Relaxed surfaces of BNi2 (I4/mcm)

Miller indices refer to the conventional cell with roughly a = 5.0 Å, c = 4.2 Å. A slab's termination, or an adsorbate's site, needn't be the most stable one. Unless it was free, the lattice is the bulk crystal's, which may come from another functional.

A (211) slab (12 B and 24 Ni atoms), relaxed in r2SCAN:
36
Lattice="4.0717 0 0 -0.7997 6.4343 0 0 0 24.7197" pbc="T T F"
B 1.686 4.142 7.199
Ni 0.455 0.833 7.306
Ni -0.352 4.487 7.407
Ni 2.583 2.333 7.464
B 0.598 2.767 7.733
Ni 1.681 6.067 7.795
B 3.499 1.09 8.964
Ni 1.582 4.115 9.187
Ni 1.51 1.432 9.42
Ni -0.398 5.718 9.425
Ni 3.603 3.047 9.723
B 1.645 6.067 9.897
B 0.518 4.512 10.923
Ni 3.477 1.07 11.059
Ni 1.495 2.702 11.397
Ni 2.583 4.835 11.377
Ni 1.412 0.038 11.702
B 3.534 3.022 11.849
B 2.428 1.491 12.871
Ni 0.479 4.476 13.018
Ni 0.395 1.812 13.322
Ni 2.579 6.113 13.343
Ni 2.485 3.444 13.661
B 1.372 0.002 13.797
B -0.554 4.881 14.822
Ni 2.359 1.467 14.997
Ni 0.38 3.082 15.3
Ni 1.488 5.23 15.295
Ni 0.308 0.399 15.532
B 2.463 3.424 15.756
Ni -0.591 4.882 16.925
B 1.293 1.747 16.987
Ni 2.242 0.027 17.313
Ni 3.379 2.181 17.256
Ni 1.435 3.681 17.414
B 0.205 0.372 17.521

A (101) slab (10 B and 20 Ni atoms), relaxed in r2SCAN:
30
Lattice="4.0717 0 0 -1.0907 3.9229 0 0 0 28.9113" pbc="T T F"
Ni 0.479 1.686 7.073
B -0.529 3.513 7.346
Ni 2.552 0.049 7.483
Ni 2.578 2.161 8.557
B 0.547 2.693 8.81
Ni 0.599 0.587 9.14
Ni 2.661 0.013 10.196
B 1.639 1.852 10.457
Ni -0.405 2.352 10.693
Ni 0.689 0.521 11.793
B 2.726 1.023 12.05
Ni 1.699 2.847 12.318
Ni -0.315 2.29 13.395
B 3.818 0.194 13.655
Ni 1.782 0.694 13.915
Ni 1.781 2.786 14.997
B -0.255 3.286 15.256
Ni -0.193 1.191 15.516
Ni 1.864 0.634 16.593
B 0.837 2.457 16.861
Ni 2.874 2.96 17.119
Ni -0.104 1.128 18.219
B 1.924 1.628 18.454
Ni 0.902 3.468 18.715
Ni 2.964 2.893 19.771
B 3.016 0.788 20.102
Ni 0.985 1.32 20.354
Ni 1.011 3.431 21.429
B -1.07 3.891 21.565
Ni 3.084 1.795 21.838

A (112) slab (12 B and 24 Ni atoms), relaxed in r2SCAN:
36
Lattice="4.0717 0 0 0 6.9679 0 0 0 24.2145" pbc="T T F"
Ni 0.692 1.742 7.142
Ni 3.634 4 7.642
Ni 3.634 6.452 7.642
B 1.648 0.095 7.686
B 1.648 3.389 7.686
Ni 2.736 1.742 8.238
Ni 1.641 5.226 8.525
Ni 0.675 0.562 9.449
Ni 0.675 2.922 9.449
B 2.7 3.505 9.369
B 2.7 6.947 9.369
Ni 3.726 5.226 9.954
Ni 2.794 1.742 10.618
B 3.816 3.495 11.217
Ni 1.792 4.052 11.197
Ni 1.792 6.4 11.197
B 3.816 6.957 11.217
Ni 0.775 1.742 11.849
Ni 3.879 5.226 12.366
B 0.838 0.011 12.998
Ni 2.862 0.568 13.017
Ni 2.862 2.916 13.017
B 0.838 3.473 12.998
Ni 1.86 5.226 13.597
Ni 0.927 1.742 14.26
B 1.953 0.021 14.845
B 1.953 3.463 14.845
Ni 3.978 4.046 14.765
Ni 3.978 6.406 14.765
Ni 3.012 1.742 15.69
Ni 1.917 5.226 15.977
B 3.006 3.579 16.529
B 3.006 6.873 16.529
Ni 1.02 0.516 16.572
Ni 1.02 2.968 16.572
Ni 3.962 5.226 17.073

A (312) slab (18 B and 36 Ni atoms), relaxed in r2SCAN:
54
Lattice="4.0717 0 0 0.291 10.0286 0 0 0 25.2554" pbc="T T F"
B 2.791 8.089 7.242
Ni 0.756 8.427 7.428
Ni 2.502 0.093 7.509
Ni 3.67 6.343 7.817
Ni 1.546 4.851 7.946
B 1.703 6.829 8.051
B 3.516 1.75 8.319
Ni 1.518 2.193 8.527
Ni 3.569 3.788 8.644
Ni 0.417 0.112 9.062
Ni 2.674 8.461 9.182
B 2.438 0.541 9.452
B 0.515 5.451 9.52
Ni 2.593 5.873 9.913
Ni 0.621 7.525 9.914
Ni 1.487 3.762 10.311
Ni 3.476 2.136 10.351
B 3.529 4.191 10.716
B 1.609 9.2 10.789
Ni 3.678 9.613 11.149
Ni 1.413 1.233 11.166
Ni 0.491 5.832 11.585
Ni 2.594 7.518 11.602
B 2.426 2.891 12.013
B 0.555 7.918 11.985
Ni 0.405 3.286 12.399
Ni 2.5 4.955 12.405
Ni 1.572 9.569 12.85
Ni 3.376 1.209 12.856
B 1.354 1.605 13.243
B 3.517 6.606 13.271
Ni 1.478 7.006 13.653
Ni 3.581 8.692 13.67
Ni 2.368 3.263 14.089
Ni 0.394 4.91 14.107
B 0.251 0.304 14.539
B 2.463 5.324 14.467
Ni 2.293 0.733 14.944
Ni 0.305 2.36 14.905
Ni 3.451 6.999 15.341
Ni 1.479 8.651 15.342
B 3.556 9.073 15.736
B 1.343 3.954 15.803
Ni 1.398 6.063 16.074
Ni 3.363 4.383 16.193
Ni 0.212 0.708 16.612
Ni 2.262 2.302 16.729
B 0.265 2.745 16.936
B 2.369 7.695 17.204
Ni 2.525 9.673 17.309
Ni 0.402 8.181 17.438
Ni 1.279 4.402 17.747
Ni 3.315 6.097 17.828
B 1.281 6.435 18.013

A (332) slab (22 B and 44 Ni atoms), relaxed in r2SCAN:
66
Lattice="6.9679 0 0 0 7.2184 0 0 0 24.1793" pbc="T T F"
Ni 1.742 1.886 7.047
Ni 1.742 6.689 7.023
B 0.138 0.747 7.178
B 3.346 0.747 7.178
Ni 0.545 4.462 7.185
Ni 2.939 4.462 7.185
Ni 5.226 0.23 7.817
B 3.554 6.246 7.854
B 6.898 6.246 7.854
Ni 4.039 2.491 8.016
Ni 6.413 2.491 8.016
Ni 5.226 4.978 7.986
Ni 1.742 3.094 9.029
Ni 0.578 0.676 9.123
Ni 2.906 0.676 9.123
B 3.498 4.27 9.052
B 6.954 4.27 9.052
Ni 1.742 5.491 9.072
Ni 5.226 1.212 10.047
B 3.496 2.448 10.04
B 6.956 2.448 10.04
Ni 5.226 3.637 10.009
Ni 4.053 6.042 10.031
Ni 6.399 6.042 10.031
B 3.5 0.574 11.108
B 6.951 0.574 11.108
Ni 1.742 1.802 11.062
Ni 0.564 4.202 11.057
Ni 2.92 4.202 11.057
Ni 1.742 6.629 11.108
Ni 4.054 2.358 12.09
Ni 6.398 2.358 12.09
Ni 5.226 4.769 12.082
B 3.493 5.967 12.09
B 6.959 5.967 12.09
Ni 5.226 7.166 12.097
Ni 0.564 0.514 13.122
Ni 2.92 0.514 13.122
Ni 1.742 2.914 13.117
B 3.5 4.142 13.072
B 6.951 4.142 13.072
Ni 1.742 5.306 13.072
B 3.496 2.268 14.139
B 6.956 2.268 14.139
Ni 5.226 3.504 14.132
Ni 4.053 5.892 14.148
Ni 6.399 5.892 14.148
Ni 5.226 1.079 14.17
B 3.498 0.446 15.127
B 6.954 0.446 15.127
Ni 1.742 1.622 15.15
Ni 0.578 4.041 15.056
Ni 2.906 4.041 15.056
Ni 1.742 6.444 15.107
Ni 4.039 2.225 16.163
Ni 6.413 2.225 16.163
Ni 5.226 6.957 16.194
B 3.554 5.689 16.326
B 6.898 5.689 16.326
Ni 5.226 4.486 16.363
Ni 0.545 0.254 16.994
Ni 2.939 0.254 16.994
B 0.138 3.969 17.001
B 3.346 3.969 17.001
Ni 1.742 2.83 17.132
Ni 1.742 5.245 17.156

A (321) slab (16 B and 32 Ni atoms), relaxed in r2SCAN with the first 18 atoms held:
48
Lattice="4.0717 0 0 1.3817 9.6655 0 0 0 24.2738" pbc="T T F"
B 3.817 8.398 10.24
Ni 1.574 3.293 10.345
Ni 3.589 2.156 10.784
B 2.727 6.716 10.89
Ni 3.672 4.831 11.013
Ni 4.763 6.92 11.416
B 1.636 5.034 11.54
Ni 4.846 9.595 11.645
Ni 2.789 8.458 12.084
B 0.545 3.353 12.19
Ni 1.491 1.467 12.313
Ni 2.581 3.556 12.716
B 3.526 1.671 12.84
Ni 2.664 6.231 12.945
Ni 4.679 5.094 13.384
B 3.817 9.654 13.489
Ni 4.763 7.769 13.613
Ni 0.4 0.192 14.016
B 3.98 7.113 7.193
Ni 0.899 5.316 7.256
Ni 1.934 7.455 7.426
B 2.9 5.718 7.566
Ni 0.446 0.449 7.92
Ni 3.88 8.869 8.171
Ni 2.508 1.854 8.385
B 1.477 3.683 8.372
Ni 3.519 4.018 8.623
B 0.493 2.208 8.828
Ni 3.813 6.669 9.15
Ni 1.753 5.511 9.5
B 3.503 0.412 9.606
Ni 1.779 8.184 9.676
Ni 1.499 0.6 10.139
B 2.745 7.972 14.157
Ni 0.475 2.875 14.269
Ni 2.488 1.732 14.603
B 1.65 6.299 14.796
Ni 2.601 4.417 14.876
B 4.653 4.646 15.4
Ni 3.684 6.559 15.438
Ni 3.781 9.206 15.557
Ni 1.73 8.006 15.89
Ni 0.373 0.983 16.257
B 3.494 2.719 16.259
B 2.403 1.284 16.538
Ni 1.517 3.108 16.62
Ni 1.592 5.733 16.715
Ni 3.629 4.493 17.068

A (111) slab (32 B and 64 Ni atoms), relaxed in r2SCAN:
96
Lattice="6.4838 0 0 1.0043 11.753 0 0 0 24.7211" pbc="T T F"
Ni 4.477 0.655 7.169
Ni 4.169 10.376 7.159
Ni 1.696 0.988 7.519
Ni 5.355 6.916 7.608
B 6.345 0.235 7.74
B 1.627 2.943 7.848
B 5.311 8.86 7.753
Ni 6.18 2.312 7.862
B 3.611 6.11 7.857
Ni 3.327 8.144 7.857
Ni 3.581 2.528 8.349
Ni 4.926 4.517 8.377
Ni 0.867 8.303 8.376
Ni 2.112 10.377 8.353
Ni 2.328 4.717 8.565
Ni 6.132 10.542 8.567
B 0.392 3.948 8.843
B 2.192 6.789 8.854
B 4.954 1.015 9.024
B 4.046 9.773 9.018
Ni 3.062 0.115 9.205
Ni 6.816 5.98 9.195
Ni 0.383 0.441 9.713
Ni 5.382 8.288 9.721
Ni 1.649 2.397 9.759
Ni 4.138 6.302 9.765
Ni 5.492 2.715 10.108
Ni 2.727 8.574 10.118
B 3.587 1.862 10.327
B 5.45 4.788 10.324
B 0.832 7.733 10.329
B 2.695 10.66 10.335
Ni 3.487 3.971 10.568
Ni 7.233 9.854 10.57
Ni 4.879 0.352 11.009
Ni 0.865 4.249 10.994
Ni 2.125 6.239 10.991
Ni 4.611 10.124 11.008
Ni 2.256 0.62 11.436
Ni 6.004 6.509 11.436
B 2.196 2.753 11.723
B 4.049 5.67 11.736
B 5.929 8.617 11.722
B 1.317 11.544 11.707
Ni 0.277 1.894 11.932
Ni 4.011 7.767 11.927
Ni 4.122 2.186 12.356
Ni 5.382 4.166 12.358
Ni 1.375 8.053 12.363
Ni 2.635 10.033 12.365
Ni 2.746 4.452 12.794
Ni 6.48 10.325 12.789
B 5.44 0.674 13.014
B 0.828 3.602 12.999
B 2.708 6.548 12.985
B 4.562 9.466 12.998
Ni 0.753 5.709 13.286
Ni 4.501 11.598 13.285
Ni 0.874 0.113 13.713
Ni 2.146 2.095 13.713
Ni 4.632 5.98 13.731
Ni 5.893 7.969 13.728
Ni 6.008 2.365 14.151
Ni 3.27 8.247 14.153
B 4.062 1.559 14.387
B 5.925 4.486 14.392
B 1.308 7.431 14.397
B 3.171 10.356 14.394
Ni 4.03 3.644 14.603
Ni 1.265 9.504 14.613
Ni 5.37 0.025 15.009
Ni 1.375 3.931 15
Ni 2.619 5.917 14.957
Ni 5.108 9.822 14.962
Ni 2.691 0.351 15.516
Ni 6.425 6.239 15.526
B 2.711 2.446 15.703
B 1.803 11.204 15.697
B 4.565 5.43 15.867
B 6.365 8.27 15.878
Ni 0.625 1.677 16.155
Ni 4.429 7.501 16.156
Ni 5.89 3.915 16.345
Ni 1.831 7.701 16.344
Ni 4.645 1.842 16.368
Ni 3.177 9.691 16.372
Ni 3.43 4.074 16.865
B 3.146 6.109 16.864
B 5.131 9.276 16.873
Ni 7.061 9.907 16.859
B 5.892 0.231 16.981
B 1.446 3.358 16.968
Ni 1.402 5.303 17.113
Ni 5.061 11.23 17.202
Ni 2.588 1.842 17.562
Ni 2.281 11.564 17.552

A (321) slab (32 B and 64 Ni atoms), relaxed in r2SCAN:
96
Lattice="4.0717 0 0 -1.3083 19.3309 0 0 0 24.8185" pbc="T T F"
Ni 0.457 0.559 7.206
Ni 1.196 18.65 7.549
Ni 2.549 1.935 7.669
B -0.801 13.397 7.749
B 1.645 3.753 7.759
Ni 0.178 11.594 7.831
B 0.564 2.322 8.035
Ni 3.672 4.057 8.02
Ni 1.207 13.751 7.969
B 2.179 12.033 8.071
Ni 1.124 16.365 8.362
Ni -0.434 6.732 8.463
Ni 1.603 5.497 8.731
Ni -0.907 15.154 8.691
Ni -0.869 17.809 8.801
B 3.509 0.392 8.876
Ni 1.645 8.138 8.923
B 0.604 9.953 8.936
Ni 2.645 10.32 9.087
Ni 1.482 0.624 9.407
B -0.37 8.499 9.354
B 1.161 18.072 9.456
Ni 1.553 3.307 9.706
Ni 3.027 12.978 9.72
Ni 3.574 2.155 10.021
Ni 0.965 11.811 10.075
B 0.096 16.387 10.088
B 2.637 6.694 10.154
Ni 1.038 14.491 10.231
Ni 3.609 4.814 10.252
Ni 2.154 16.592 10.629
Ni 0.636 6.9 10.683
B 1.583 5.056 10.801
B -0.983 14.741 10.761
Ni 0.74 9.573 10.908
Ni 2.18 19.255 10.888
Ni 2.74 8.462 11.277
Ni 0.124 18.115 11.281
B 0.488 3.346 11.485
Ni 2.888 11.099 11.509
B 1.937 12.974 11.49
Ni 1.483 1.481 11.576
Ni 2.552 3.568 12.005
Ni -0.07 13.216 11.977
B 3.52 1.686 12.083
B 0.864 11.328 12.082
Ni 2.62 6.244 12.205
Ni 0.032 15.898 12.171
Ni 0.55 5.093 12.647
Ni 2.034 14.746 12.613
B -0.282 9.662 12.737
B 1.134 19.304 12.735
Ni 0.652 7.774 12.841
Ni 2.101 17.422 12.813
Ni 0.407 0.178 13.242
B 2.716 8.016 13.329
Ni 1.766 9.892 13.309
B 0.094 17.644 13.333
Ni 0.458 2.876 13.537
Ni 1.914 12.528 13.542
Ni 2.473 1.735 13.93
Ni -0.157 11.417 13.91
B -1.001 15.934 14.017
B 1.565 6.249 14.057
Ni -0.054 14.09 14.135
Ni 2.5 4.398 14.189
Ni 3.616 6.5 14.587
Ni 1.044 16.176 14.567
B 0.487 4.603 14.73
Ni -0.383 9.179 14.743
B 2.017 14.296 14.665
Ni 1.079 18.836 14.798
Ni 1.626 8.012 15.099
Ni -0.971 17.683 15.112
Ni 0.408 1.036 15.411
B 3.493 2.918 15.362
B 0.952 12.491 15.465
Ni 2.009 10.67 15.732
B 2.453 1.267 15.943
B -0.022 11.037 15.883
Ni 3.008 12.853 15.895
Ni 1.451 3.181 16.017
Ni 1.489 5.836 16.127
Ni -1.021 15.493 16.088
Ni 1.017 14.258 16.356
Ni 3.529 4.625 16.457
B 2.474 8.957 16.747
Ni 3.447 7.24 16.849
Ni 0.982 16.933 16.799
B 0.018 18.668 16.783
Ni 0.404 9.396 16.987
B 1.383 7.594 17.07
B -1.063 17.237 17.059
Ni 2.105 19.055 17.149
Ni 3.458 2.34 17.27
Ni 1.433 1.101 17.612
